Relaxed structures: Pm-3m Ti3InN(100) on Pm-3m BaZrO3(100)

1 cell of Ti3InN(100) on 1 of BaZrO3(100), with [001] along [010]; the film is strained by +0.4% and +0.4% in the plane and −0.3% along its normal. The learned potential PET-MAD placed the film on the substrate, for up to three pairs of terminations. DFT then relaxed up to 6 Å on each side of the interface, with the rest of the substrate held and the rest of the film rigid, and the same atoms of each slab alone.

The interface (5 Ba, 3 In, 3 N, 15 O, 9 Ti and 5 Zr atoms), relaxed in r2SCAN+rVV10:
40
Lattice="4.1947 0 0 0 4.1947 0 0 0 44.8" pbc="T T F"
O 2.089 2.092 6.665
Ba 0.007 0.002 6.815
Zr 2.098 2.097 8.707
O 4.193 2.091 8.732
O 2.095 4.192 8.732
O 2.097 2.096 10.857
Ba 0 4.194 10.88
O 2.097 0 12.947
O 0 2.097 12.947
Zr 2.097 2.097 12.947
Ba 0 0 15.044
O 2.097 2.097 15.044
O 2.097 0 17.142
O 0 2.097 17.142
Zr 2.097 2.097 17.142
Ba 0 0 19.239
O 2.097 2.097 19.239
O 2.098 0 21.343
O 0 2.097 21.343
Zr 2.097 2.097 21.336
Ba 4.194 0 23.448
O 2.098 2.098 23.422
Zr 2.098 2.098 25.53
O 2.098 0 25.584
O 0 2.098 25.584
Ti 2.098 0 27.656
Ti 0.001 2.098 27.656
N 2.098 2.098 27.678
In 0.001 0 29.732
Ti 2.098 2.098 29.772
N 2.098 2.098 31.847
Ti 2.098 0.001 31.858
Ti 0.001 2.098 31.858
In 4.194 0 33.939
Ti 2.098 2.097 33.927
N 2.093 2.095 35.956
Ti 4.19 2.093 36.078
Ti 2.098 4.192 36.075
Ti 2.096 2.094 37.999
In 4.193 4.188 38.179

The strained slab of Pm-3m Ti3InN(100) alone (3 In, 3 N and 9 Ti atoms), relaxed in r2SCAN+rVV10:
15
Lattice="4.1947 0 0 0 4.1947 0 0 0 24" pbc="T T F"
N 2.097 2.095 6.713
Ti 0 2.095 6.978
Ti 2.097 4.193 6.978
Ti 2.097 2.095 8.923
In 0 4.193 8.927
Ti 0.001 2.096 11.001
N 2.098 2.096 10.974
Ti 2.097 4.194 11.001
Ti 2.098 2.095 13.052
In 4.194 4.193 13.064
N 2.093 2.093 15.08
Ti 4.189 2.092 15.202
Ti 2.097 4.191 15.199
Ti 2.095 2.092 17.124
In 4.193 4.187 17.303
